Relaxed structures from a DFT study of Mn at the Σ11 (113)[1-10] symmetric tilt grain boundary in fcc Ir

They can include metastable forms and reference structures, such as a clean host or a free molecule. Learned potentials proposed many of the starting structures, and made any amorphous part.

A periodic cell (Ir153Mn, net moment 2.9 μB), relaxed in r2SCAN with the first 21 atoms held:
154
Lattice="9.5158 -4.5086 0 0 9.0173 0 0 0 25.7641" pbc="T T T"
Ir 7.477 -2.276 0
Ir 0.68 2.233 0
Ir 3.399 2.233 0
Ir 6.117 2.233 0
Ir 8.836 2.233 0
Ir 2.039 6.741 0
Ir 4.758 6.741 0
Ir 2.039 0.203 1.291
Ir 4.758 0.203 1.291
Ir 7.477 0.203 1.291
Ir 0.68 4.712 1.291
Ir 3.399 4.712 1.291
Ir 6.117 4.712 1.291
Ir 8.836 4.712 1.291
Ir 2.039 0.203 24.473
Ir 4.758 0.203 24.473
Ir 7.477 0.203 24.473
Ir 0.68 4.712 24.473
Ir 3.399 4.712 24.473
Ir 6.117 4.712 24.473
Ir 8.836 4.712 24.473
Ir 6.121 -1.838 2.347
Ir 8.838 -1.839 2.342
Ir 2.042 2.669 2.342
Ir 4.761 2.669 2.342
Ir 7.478 2.671 2.347
Ir 0.681 7.178 2.343
Ir 3.401 7.178 2.343
Ir 0.679 0.619 3.557
Ir 3.397 0.619 3.557
Ir 6.116 0.621 3.558
Ir 8.835 0.621 3.558
Ir 2.038 5.128 3.559
Ir 4.757 5.129 3.558
Ir 7.475 5.129 3.557
Ir 4.757 -1.437 4.696
Ir 7.48 -1.436 4.702
Ir 0.68 3.072 4.694
Ir 3.396 3.072 4.694
Ir 6.112 3.073 4.702
Ir 8.836 3.072 4.696
Ir 2.039 7.58 4.697
Ir 8.84 -3.482 5.864
Ir 2.041 1.027 5.869
Ir 4.757 1.026 5.863
Ir 7.478 1.026 5.867
Ir 0.682 5.534 5.869
Ir 3.399 5.534 5.869
Ir 6.119 5.535 5.867
Ir 3.398 -1.026 7.018
Ir 6.116 -1.024 7.018
Ir 8.83 -1.025 7.012
Ir 2.038 3.486 7.025
Ir 4.763 3.483 7.011
Ir 7.476 3.484 7.017
Ir 0.678 7.991 7.018
Ir 7.481 -3.075 8.192
Ir 0.684 1.443 8.189
Ir 3.397 1.443 8.189
Ir 6.115 1.434 8.193
Ir 8.839 1.438 8.191
Ir 2.041 5.95 8.204
Ir 4.758 5.946 8.192
Ir 2.04 -0.626 9.33
Ir 4.757 -0.612 9.323
Ir 7.482 -0.615 9.325
Ir 0.691 3.893 9.329
Ir 3.391 3.893 9.328
Ir 6.116 3.893 9.326
Ir 8.839 3.898 9.323
Ir 6.115 -2.668 10.542
Ir 8.847 -2.656 10.541
Ir 2.038 1.847 10.544
Ir 7.477 1.841 10.541
Ir 4.744 1.852 10.54
Ir 0.68 6.347 10.546
Ir 3.394 6.347 10.544
Ir 0.68 -0.198 11.594
Ir 3.398 -0.199 11.594
Ir 6.109 -0.198 11.588
Ir 8.84 -0.208 11.585
Mn 2.038 4.304 11.622
Ir 4.753 4.301 11.585
Ir 7.485 4.31 11.589
Ir 4.756 -2.239 12.873
Ir 7.479 -2.229 12.879
Ir 0.672 2.285 12.875
Ir 3.412 2.284 12.876
Ir 6.12 2.28 12.879
Ir 8.844 2.269 12.873
Ir 2.042 6.799 12.892
Ir 0.68 -0.202 14.174
Ir 3.403 -0.202 14.175
Ir 6.117 -0.204 14.17
Ir 8.846 -0.201 14.164
Ir 2.041 4.326 14.153
Ir 4.753 4.308 14.164
Ir 7.482 4.305 14.17
Ir 6.119 -2.669 15.22
Ir 8.839 -2.667 15.223
Ir 2.039 1.847 15.203
Ir 4.757 1.842 15.222
Ir 7.477 1.84 15.22
Ir 0.683 6.35 15.219
Ir 3.397 6.35 15.219
Ir 2.041 -0.617 16.439
Ir 4.761 -0.616 16.438
Ir 7.478 -0.615 16.432
Ir 0.68 3.888 16.44
Ir 3.402 3.889 16.439
Ir 6.119 3.893 16.433
Ir 8.837 3.892 16.439
Ir 7.477 -3.068 17.574
Ir 0.682 1.439 17.573
Ir 3.397 1.438 17.573
Ir 6.118 1.44 17.575
Ir 8.837 1.44 17.573
Ir 2.039 5.948 17.574
Ir 4.758 5.949 17.573
Ir 3.4 -1.024 18.746
Ir 6.119 -1.024 18.745
Ir 8.839 -1.023 18.741
Ir 2.04 3.485 18.743
Ir 4.757 3.486 18.741
Ir 7.477 3.485 18.745
Ir 0.68 7.993 18.746
Ir 8.838 -3.482 19.897
Ir 2.041 1.026 19.897
Ir 4.76 1.026 19.896
Ir 7.478 1.026 19.897
Ir 0.682 5.535 19.897
Ir 3.4 5.535 19.897
Ir 6.119 5.535 19.897
Ir 4.76 -1.438 21.067
Ir 7.48 -1.437 21.067
Ir 0.682 3.071 21.068
Ir 3.401 3.071 21.068
Ir 6.119 3.072 21.066
Ir 8.838 3.071 21.067
Ir 2.041 7.58 21.069
Ir 0.681 0.62 22.206
Ir 3.4 0.62 22.206
Ir 6.118 0.619 22.205
Ir 8.837 0.619 22.206
Ir 2.04 5.128 22.206
Ir 4.759 5.128 22.205
Ir 7.478 5.128 22.205
Ir 6.12 -1.839 23.422
Ir 8.838 -1.838 23.421
Ir 2.041 2.671 23.421
Ir 4.76 2.67 23.421
Ir 7.479 2.67 23.422
Ir 0.681 7.179 23.421
Ir 3.401 7.179 23.421

A periodic cell (Ir153Mn, net moment 2.7 μB), relaxed in r2SCAN with the first 21 atoms held:
154
Lattice="9.5158 -4.5086 0 0 9.0173 0 0 0 25.7641" pbc="T T T"
Ir 7.477 -2.276 0
Ir 0.68 2.233 0
Ir 3.399 2.233 0
Ir 6.117 2.233 0
Ir 8.836 2.233 0
Ir 2.039 6.741 0
Ir 4.758 6.741 0
Ir 2.039 0.203 1.291
Ir 4.758 0.203 1.291
Ir 7.477 0.203 1.291
Ir 0.68 4.712 1.291
Ir 3.399 4.712 1.291
Ir 6.117 4.712 1.291
Ir 8.836 4.712 1.291
Ir 2.039 0.203 24.473
Ir 4.758 0.203 24.473
Ir 7.477 0.203 24.473
Ir 0.68 4.712 24.473
Ir 3.399 4.712 24.473
Ir 6.117 4.712 24.473
Ir 8.836 4.712 24.473
Ir 6.12 -1.839 2.343
Ir 8.842 -1.839 2.349
Ir 2.043 2.669 2.341
Ir 4.759 2.669 2.341
Ir 7.476 2.67 2.348
Ir 0.682 7.178 2.343
Ir 3.401 7.178 2.343
Ir 0.68 0.621 3.555
Ir 3.398 0.62 3.56
Ir 6.115 0.621 3.555
Ir 8.834 0.621 3.557
Ir 2.038 5.128 3.559
Ir 4.757 5.128 3.56
Ir 7.476 5.13 3.557
Ir 4.758 -1.438 4.695
Ir 7.476 -1.437 4.695
Ir 0.676 3.073 4.691
Ir 3.398 3.074 4.696
Ir 6.119 3.072 4.691
Ir 8.835 3.071 4.695
Ir 2.038 7.579 4.695
Ir 8.84 -3.486 5.87
Ir 2.044 1.03 5.866
Ir 4.756 1.031 5.866
Ir 7.476 1.022 5.871
Ir 0.682 5.535 5.868
Ir 3.4 5.535 5.877
Ir 6.117 5.535 5.869
Ir 3.397 -1.032 7.016
Ir 6.116 -1.015 7.012
Ir 8.839 -1.022 7.016
Ir 2.042 3.484 7.024
Ir 4.753 3.485 7.024
Ir 7.472 3.487 7.016
Ir 0.678 8.002 7.012
Ir 7.476 -3.068 8.187
Ir 0.69 1.449 8.188
Ir 3.4 1.444 8.196
Ir 6.109 1.448 8.188
Ir 8.84 1.44 8.187
Ir 2.046 5.94 8.192
Ir 4.753 5.94 8.192
Ir 2.039 -0.617 9.323
Ir 4.761 -0.617 9.324
Ir 7.469 -0.617 9.323
Ir 0.683 3.893 9.322
Mn 3.399 3.896 9.321
Ir 6.117 3.893 9.322
Ir 8.846 3.891 9.324
Ir 6.107 -2.678 10.535
Ir 8.836 -2.666 10.536
Ir 4.755 1.85 10.536
Ir 7.474 1.842 10.535
Ir 2.039 1.85 10.536
Ir 0.688 6.339 10.535
Ir 3.397 6.347 10.534
Ir 0.68 -0.205 11.591
Ir 3.398 -0.189 11.59
Ir 6.117 -0.206 11.591
Ir 8.834 -0.202 11.588
Ir 2.049 4.309 11.576
Ir 4.748 4.31 11.576
Ir 7.478 4.306 11.588
Ir 4.758 -2.23 12.879
Ir 7.476 -2.224 12.871
Ir 0.679 2.281 12.879
Ir 3.401 2.279 12.861
Ir 6.123 2.282 12.878
Ir 8.843 2.284 12.871
Ir 2.044 6.787 12.879
Ir 0.682 -0.202 14.171
Ir 3.401 -0.206 14.17
Ir 6.12 -0.202 14.171
Ir 8.84 -0.202 14.17
Ir 2.043 4.303 14.168
Ir 4.759 4.303 14.167
Ir 7.478 4.307 14.169
Ir 6.118 -2.67 15.222
Ir 8.836 -2.67 15.219
Ir 2.039 1.839 15.218
Ir 4.76 1.84 15.218
Ir 7.478 1.839 15.219
Ir 0.68 6.348 15.222
Ir 3.399 6.348 15.218
Ir 2.041 -0.618 16.436
Ir 4.76 -0.618 16.436
Ir 7.478 -0.618 16.436
Ir 0.681 3.89 16.437
Ir 3.4 3.893 16.43
Ir 6.12 3.89 16.436
Ir 8.838 3.89 16.437
Ir 7.477 -3.07 17.574
Ir 0.68 1.439 17.573
Ir 3.399 1.439 17.573
Ir 6.117 1.439 17.573
Ir 8.836 1.438 17.573
Ir 2.04 5.947 17.574
Ir 4.758 5.948 17.574
Ir 3.399 -1.024 18.745
Ir 6.118 -1.025 18.745
Ir 8.837 -1.025 18.745
Ir 2.041 3.484 18.743
Ir 4.757 3.484 18.742
Ir 7.477 3.484 18.745
Ir 0.681 7.992 18.745
Ir 8.838 -3.483 19.896
Ir 2.041 1.026 19.896
Ir 4.76 1.026 19.896
Ir 7.478 1.026 19.895
Ir 0.681 5.534 19.896
Ir 3.4 5.534 19.896
Ir 6.119 5.534 19.896
Ir 4.76 -1.438 21.067
Ir 7.479 -1.437 21.067
Ir 0.682 3.071 21.068
Ir 3.401 3.071 21.067
Ir 6.12 3.071 21.068
Ir 8.838 3.071 21.067
Ir 2.041 7.579 21.067
Ir 0.68 0.619 22.205
Ir 3.4 0.619 22.205
Ir 6.119 0.619 22.205
Ir 8.837 0.619 22.205
Ir 2.041 5.128 22.206
Ir 4.759 5.128 22.206
Ir 7.478 5.128 22.205
Ir 6.119 -1.838 23.42
Ir 8.838 -1.838 23.421
Ir 2.041 2.67 23.42
Ir 4.76 2.67 23.42
Ir 7.479 2.67 23.421
Ir 0.682 7.179 23.419
Ir 3.401 7.179 23.421

A periodic cell (Ir153Mn, net moment 2.6 μB), relaxed in r2SCAN with the first 21 atoms held:
154
Lattice="9.5158 -4.5086 0 0 9.0173 0 0 0 25.7641" pbc="T T T"
Ir 7.477 -2.276 0
Ir 0.68 2.233 0
Ir 3.399 2.233 0
Ir 6.117 2.233 0
Ir 8.836 2.233 0
Ir 2.039 6.741 0
Ir 4.758 6.741 0
Ir 2.039 0.203 1.291
Ir 4.758 0.203 1.291
Ir 7.477 0.203 1.291
Ir 0.68 4.712 1.291
Ir 3.399 4.712 1.291
Ir 6.117 4.712 1.291
Ir 8.836 4.712 1.291
Ir 2.039 0.203 24.473
Ir 4.758 0.203 24.473
Ir 7.477 0.203 24.473
Ir 0.68 4.712 24.473
Ir 3.399 4.712 24.473
Ir 6.117 4.712 24.473
Ir 8.836 4.712 24.473
Ir 6.119 -1.839 2.343
Ir 8.839 -1.839 2.342
Ir 2.042 2.669 2.343
Ir 4.761 2.67 2.343
Ir 7.479 2.67 2.342
Ir 0.683 7.177 2.342
Ir 3.401 7.178 2.342
Ir 0.678 0.62 3.556
Ir 3.397 0.62 3.556
Ir 6.112 0.62 3.561
Ir 8.835 0.619 3.558
Ir 2.038 5.128 3.558
Ir 4.757 5.128 3.558
Ir 7.48 5.129 3.561
Ir 4.756 -1.437 4.692
Ir 7.475 -1.436 4.694
Ir 0.679 3.071 4.697
Ir 3.398 3.071 4.697
Ir 6.118 3.073 4.694
Ir 8.836 3.071 4.693
Ir 2.038 7.581 4.698
Ir 8.833 -3.484 5.859
Ir 2.041 1.026 5.867
Ir 4.764 1.024 5.859
Ir 7.479 1.025 5.864
Ir 0.68 5.533 5.866
Ir 3.401 5.533 5.866
Ir 6.118 5.534 5.865
Ir 3.396 -1.021 7.015
Ir 6.115 -1.029 7.024
Ir 8.833 -1.026 7.019
Ir 2.038 3.486 7.026
Ir 4.758 3.483 7.018
Ir 7.477 3.48 7.024
Ir 0.679 7.997 7.015
Ir 7.482 -3.069 8.189
Ir 0.684 1.44 8.189
Ir 3.397 1.44 8.187
Ir 6.115 1.44 8.189
Ir 8.838 1.443 8.186
Ir 2.041 5.944 8.187
Ir 4.758 5.951 8.187
Ir 2.04 -0.614 9.329
Ir 4.747 -0.609 9.329
Ir 7.479 -0.617 9.327
Ir 0.685 3.881 9.327
Ir 3.395 3.879 9.328
Ir 6.118 3.891 9.327
Ir 8.85 3.9 9.33
Ir 6.105 -2.667 10.542
Ir 8.844 -2.668 10.54
Mn 2.038 1.843 10.538
Ir 4.746 1.841 10.54
Ir 7.485 1.842 10.542
Ir 0.678 6.351 10.54
Ir 3.396 6.35 10.541
Ir 0.688 -0.188 11.584
Ir 3.391 -0.189 11.584
Ir 6.113 -0.2 11.589
Ir 8.847 -0.211 11.586
Ir 2.039 4.295 11.582
Ir 4.747 4.297 11.587
Ir 7.48 4.309 11.589
Ir 4.758 -2.235 12.887
Ir 7.485 -2.231 12.88
Ir 0.685 2.285 12.886
Ir 3.397 2.285 12.884
Ir 6.115 2.278 12.88
Ir 8.842 2.273 12.887
Ir 2.042 6.792 12.881
Ir 0.683 -0.194 14.163
Ir 3.401 -0.195 14.164
Ir 6.119 -0.2 14.168
Ir 8.836 -0.195 14.167
Ir 2.041 4.297 14.168
Ir 4.763 4.314 14.167
Ir 7.48 4.309 14.168
Ir 6.118 -2.667 15.223
Ir 8.834 -2.667 15.229
Ir 2.04 1.843 15.219
Ir 4.761 1.841 15.228
Ir 7.477 1.842 15.223
Ir 0.682 6.352 15.219
Ir 3.398 6.352 15.218
Ir 2.041 -0.618 16.436
Ir 4.758 -0.618 16.436
Ir 7.478 -0.616 16.436
Ir 0.681 3.892 16.438
Ir 3.4 3.892 16.438
Ir 6.12 3.892 16.436
Ir 8.839 3.891 16.436
Ir 7.479 -3.068 17.571
Ir 0.681 1.439 17.576
Ir 3.398 1.439 17.575
Ir 6.116 1.441 17.572
Ir 8.837 1.44 17.575
Ir 2.04 5.949 17.574
Ir 4.757 5.949 17.575
Ir 3.399 -1.023 18.746
Ir 6.118 -1.023 18.746
Ir 8.837 -1.023 18.746
Ir 2.04 3.486 18.745
Ir 4.758 3.486 18.746
Ir 7.477 3.486 18.745
Ir 0.681 7.994 18.745
Ir 8.838 -3.482 19.898
Ir 2.041 1.026 19.898
Ir 4.76 1.026 19.898
Ir 7.478 1.027 19.896
Ir 0.681 5.535 19.897
Ir 3.401 5.535 19.897
Ir 6.12 5.536 19.896
Ir 4.761 -1.438 21.067
Ir 7.479 -1.437 21.067
Ir 0.682 3.071 21.067
Ir 3.401 3.072 21.067
Ir 6.12 3.072 21.067
Ir 8.838 3.071 21.067
Ir 2.041 7.58 21.067
Ir 0.68 0.62 22.206
Ir 3.4 0.62 22.206
Ir 6.118 0.62 22.205
Ir 8.838 0.62 22.207
Ir 2.04 5.128 22.206
Ir 4.758 5.128 22.206
Ir 7.478 5.128 22.205
Ir 6.119 -1.838 23.421
Ir 8.838 -1.838 23.421
Ir 2.042 2.67 23.421
Ir 4.76 2.67 23.421
Ir 7.479 2.671 23.421
Ir 0.682 7.179 23.421
Ir 3.4 7.179 23.421

A periodic cell (Ir153Mn, net moment 2.9 μB), relaxed in r2SCAN with the first 21 atoms held:
154
Lattice="9.5158 -4.5086 0 0 9.0173 0 0 0 25.7641" pbc="T T T"
Ir 7.477 -2.276 0
Ir 0.68 2.233 0
Ir 3.399 2.233 0
Ir 6.117 2.233 0
Ir 8.836 2.233 0
Ir 2.039 6.741 0
Ir 4.758 6.741 0
Ir 2.039 0.203 1.291
Ir 4.758 0.203 1.291
Ir 7.477 0.203 1.291
Ir 0.68 4.712 1.291
Ir 3.399 4.712 1.291
Ir 6.117 4.712 1.291
Ir 8.836 4.712 1.291
Ir 2.039 0.203 24.473
Ir 4.758 0.203 24.473
Ir 7.477 0.203 24.473
Ir 0.68 4.712 24.473
Ir 3.399 4.712 24.473
Ir 6.117 4.712 24.473
Ir 8.836 4.712 24.473
Ir 6.12 -1.839 2.343
Ir 8.838 -1.839 2.345
Ir 2.041 2.67 2.342
Ir 4.761 2.67 2.343
Ir 7.479 2.67 2.344
Ir 0.682 7.178 2.343
Ir 3.401 7.178 2.343
Ir 0.679 0.62 3.557
Ir 3.397 0.62 3.556
Ir 6.116 0.62 3.557
Ir 8.833 0.62 3.558
Ir 2.038 5.128 3.558
Ir 4.757 5.129 3.557
Ir 7.477 5.129 3.558
Ir 4.757 -1.437 4.695
Ir 7.476 -1.436 4.696
Ir 0.679 3.073 4.695
Ir 3.398 3.071 4.696
Ir 6.116 3.073 4.696
Ir 8.835 3.072 4.695
Ir 2.039 7.58 4.695
Ir 8.84 -3.483 5.87
Ir 2.041 1.025 5.864
Ir 4.758 1.025 5.864
Ir 7.475 1.026 5.87
Ir 0.681 5.534 5.865
Ir 3.4 5.533 5.867
Ir 6.119 5.533 5.865
Ir 3.397 -1.024 7.018
Ir 6.115 -1.025 7.014
Ir 8.834 -1.024 7.019
Ir 2.038 3.483 7.019
Ir 4.757 3.483 7.019
Ir 7.477 3.485 7.018
Ir 0.68 7.993 7.013
Ir 7.478 -3.073 8.187
Ir 0.675 1.439 8.18
Ir 3.4 1.439 8.188
Ir 6.124 1.438 8.179
Ir 8.837 1.436 8.187
Ir 2.039 5.945 8.187
Ir 4.76 5.946 8.187
Ir 2.044 -0.615 9.325
Ir 4.756 -0.615 9.325
Ir 7.473 -0.623 9.332
Ir 0.684 3.891 9.33
Ir 3.4 3.882 9.337
Ir 6.116 3.891 9.329
Ir 8.843 3.886 9.332
Ir 6.12 -2.658 10.533
Ir 8.84 -2.663 10.539
Ir 2.039 1.842 10.546
Ir 4.756 1.843 10.545
Ir 7.47 1.845 10.539
Ir 3.397 6.335 10.533
Ir 0.674 6.359 10.532
Ir 0.69 -0.19 11.593
Ir 3.398 -0.208 11.596
Ir 6.106 -0.19 11.593
Ir 8.838 -0.2 11.593
Ir 2.049 4.313 11.597
Ir 4.747 4.311 11.597
Ir 7.475 4.308 11.592
Ir 4.77 -2.238 12.88
Ir 7.472 -2.234 12.881
Mn 3.402 2.217 12.881
Ir 0.669 2.29 12.88
Ir 6.134 2.29 12.88
Ir 8.846 2.275 12.881
Ir 2.033 6.78 12.88
Ir 0.694 -0.194 14.171
Ir 3.401 -0.212 14.168
Ir 6.109 -0.193 14.171
Ir 8.841 -0.204 14.172
Ir 2.053 4.307 14.166
Ir 4.75 4.309 14.166
Ir 7.478 4.306 14.171
Ir 6.122 -2.66 15.23
Ir 8.842 -2.666 15.224
Ir 2.041 1.841 15.218
Ir 4.758 1.84 15.217
Ir 7.472 1.843 15.224
Ir 3.399 6.332 15.23
Ir 0.676 6.356 15.229
Ir 2.045 -0.616 16.438
Ir 4.756 -0.616 16.438
Ir 7.473 -0.623 16.432
Ir 0.684 3.89 16.434
Ir 3.401 3.881 16.427
Ir 6.117 3.89 16.433
Ir 8.843 3.885 16.431
Ir 7.478 -3.074 17.576
Ir 0.674 1.438 17.583
Ir 3.399 1.438 17.576
Ir 6.123 1.438 17.583
Ir 8.836 1.435 17.576
Ir 2.039 5.945 17.576
Ir 4.759 5.945 17.576
Ir 3.4 -1.025 18.745
Ir 8.836 -1.025 18.745
Ir 2.04 3.482 18.744
Ir 4.759 3.482 18.744
Ir 7.479 3.484 18.745
Ir 0.682 7.991 18.75
Ir 6.117 -1.026 18.751
Ir 8.841 -3.484 19.893
Ir 2.042 1.024 19.899
Ir 4.759 1.025 19.899
Ir 7.476 1.025 19.893
Ir 0.682 5.533 19.898
Ir 3.4 5.532 19.897
Ir 6.12 5.532 19.897
Ir 4.76 -1.439 21.069
Ir 7.479 -1.439 21.068
Ir 0.683 3.071 21.068
Ir 3.401 3.069 21.067
Ir 6.119 3.071 21.068
Ir 8.838 3.07 21.068
Ir 2.042 7.578 21.069
Ir 0.68 0.618 22.206
Ir 3.4 0.619 22.207
Ir 6.119 0.619 22.206
Ir 8.836 0.619 22.205
Ir 2.04 5.127 22.206
Ir 4.759 5.127 22.206
Ir 7.479 5.127 22.206
Ir 6.12 -1.839 23.42
Ir 8.838 -1.838 23.42
Ir 2.041 2.67 23.421
Ir 4.761 2.67 23.421
Ir 7.478 2.67 23.419
Ir 0.681 7.178 23.421
Ir 3.401 7.178 23.421

A slab (Ir153Mn, net moment 3.5 μB), relaxed in r2SCAN with the first 21 atoms held:
154
Lattice="9.5158 -4.5086 0 0 9.0173 0 0 0 37.1" pbc="T T F"
Ir 2.036 0.199 17.839
Ir 4.755 0.199 17.839
Ir 7.474 0.199 17.839
Ir 0.677 4.708 17.839
Ir 3.396 4.707 17.839
Ir 6.114 4.707 17.839
Ir 8.833 4.707 17.839
Ir 7.474 -2.278 19.133
Ir 0.677 2.231 19.133
Ir 3.396 2.231 19.133
Ir 6.114 2.231 19.133
Ir 8.833 2.231 19.133
Ir 2.036 6.739 19.133
Ir 4.755 6.739 19.133
Ir 2.036 0.206 20.416
Ir 4.755 0.206 20.416
Ir 7.474 0.206 20.416
Ir 0.677 4.715 20.416
Ir 3.396 4.715 20.416
Ir 6.114 4.715 20.416
Ir 8.833 4.715 20.416
Ir 4.755 -2.201 6.493
Ir 7.474 -2.201 6.493
Ir 0.677 2.308 6.493
Ir 3.395 2.308 6.493
Ir 6.114 2.308 6.493
Ir 8.833 2.308 6.493
Ir 2.036 6.816 6.493
Ir 0.674 -0.179 7.389
Ir 3.393 -0.179 7.389
Ir 6.112 -0.179 7.389
Ir 8.83 -0.179 7.389
Ir 2.034 4.33 7.389
Ir 4.752 4.33 7.389
Ir 7.471 4.33 7.389
Ir 6.114 -2.695 8.666
Ir 8.833 -2.695 8.666
Ir 2.036 1.813 8.666
Ir 4.754 1.813 8.666
Ir 7.473 1.813 8.666
Ir 0.676 6.322 8.666
Ir 3.395 6.322 8.666
Ir 2.037 -0.616 9.792
Ir 4.756 -0.616 9.792
Ir 7.475 -0.616 9.792
Ir 0.678 3.893 9.792
Ir 3.397 3.893 9.792
Ir 6.115 3.893 9.792
Ir 8.834 3.893 9.792
Ir 7.473 -3.076 10.943
Ir 0.675 1.433 10.943
Ir 3.394 1.433 10.943
Ir 6.113 1.433 10.943
Ir 8.832 1.433 10.943
Ir 2.035 5.942 10.943
Ir 4.754 5.942 10.943
Ir 3.395 -1.027 12.098
Ir 6.113 -1.026 12.098
Ir 8.832 -1.026 12.098
Ir 2.035 3.482 12.098
Ir 4.754 3.482 12.098
Ir 7.473 3.482 12.098
Ir 0.676 7.991 12.098
Ir 8.833 -3.484 13.275
Ir 2.036 1.025 13.275
Ir 4.755 1.025 13.276
Ir 7.474 1.025 13.275
Ir 0.677 5.533 13.275
Ir 3.396 5.533 13.275
Ir 6.114 5.533 13.275
Ir 4.755 -1.438 14.425
Ir 7.473 -1.438 14.425
Ir 0.676 3.071 14.425
Ir 3.395 3.071 14.425
Ir 6.114 3.071 14.425
Ir 8.832 3.071 14.425
Ir 2.035 7.579 14.425
Ir 0.675 0.618 15.578
Ir 3.394 0.617 15.579
Ir 6.114 0.618 15.578
Ir 8.832 0.618 15.578
Ir 2.035 5.126 15.578
Ir 4.754 5.126 15.578
Ir 7.473 5.126 15.578
Ir 6.115 -1.841 16.786
Ir 8.834 -1.841 16.788
Ir 2.037 2.667 16.787
Ir 4.756 2.667 16.787
Ir 7.475 2.667 16.788
Ir 0.679 7.176 16.786
Ir 3.397 7.176 16.787
Ir 6.115 -1.837 21.467
Ir 8.837 -1.836 21.475
Ir 2.038 2.672 21.467
Ir 4.754 2.672 21.466
Ir 7.47 2.673 21.474
Ir 0.676 7.18 21.467
Ir 3.396 7.181 21.468
Ir 0.679 0.624 22.689
Ir 3.396 0.624 22.693
Ir 6.112 0.624 22.689
Ir 8.832 0.624 22.69
Ir 2.036 5.13 22.69
Ir 4.755 5.131 22.69
Ir 7.475 5.132 22.69
Ir 4.755 -1.434 23.811
Ir 7.473 -1.434 23.811
Ir 0.676 3.078 23.812
Ir 3.396 3.079 23.817
Ir 6.116 3.077 23.812
Ir 8.834 3.075 23.811
Ir 2.037 7.583 23.811
Ir 8.836 -3.481 25.006
Ir 2.043 1.032 25.009
Ir 4.748 1.032 25.008
Ir 7.471 1.028 25.005
Ir 0.678 5.539 25.005
Ir 3.395 5.536 25.012
Ir 6.113 5.538 25.004
Ir 3.395 -1.035 26.146
Ir 6.116 -1.012 26.139
Ir 8.831 -1.021 26.144
Ir 7.475 3.489 26.145
Ir 0.673 8.006 26.139
Ir 2.034 3.488 26.153
Ir 4.755 3.487 26.155
Ir 7.475 -3.066 27.306
Ir 0.689 1.45 27.313
Ir 8.833 1.442 27.306
Ir 3.396 1.455 27.334
Ir 6.103 1.45 27.313
Ir 2.042 5.941 27.313
Ir 4.75 5.94 27.315
Ir 2.03 -0.644 28.417
Ir 4.762 -0.645 28.417
Ir 7.463 -0.643 28.421
Ir 0.67 3.878 28.418
Mn 3.396 3.893 28.403
Ir 6.122 3.879 28.419
Ir 8.846 3.865 28.421
Ir 6.104 -2.647 29.699
Ir 8.829 -2.632 29.718
Ir 2.026 1.898 29.732
Ir 4.762 1.899 29.735
Ir 7.475 1.877 29.716
Ir 0.685 6.371 29.702
Ir 3.395 6.374 29.711
Ir 8.829 -0.156 30.592
Ir 0.694 -0.14 30.59
Ir 3.396 -0.132 30.58
Ir 6.098 -0.138 30.59
Ir 2.054 4.33 30.564
Ir 4.74 4.331 30.566
Ir 7.479 4.353 30.593
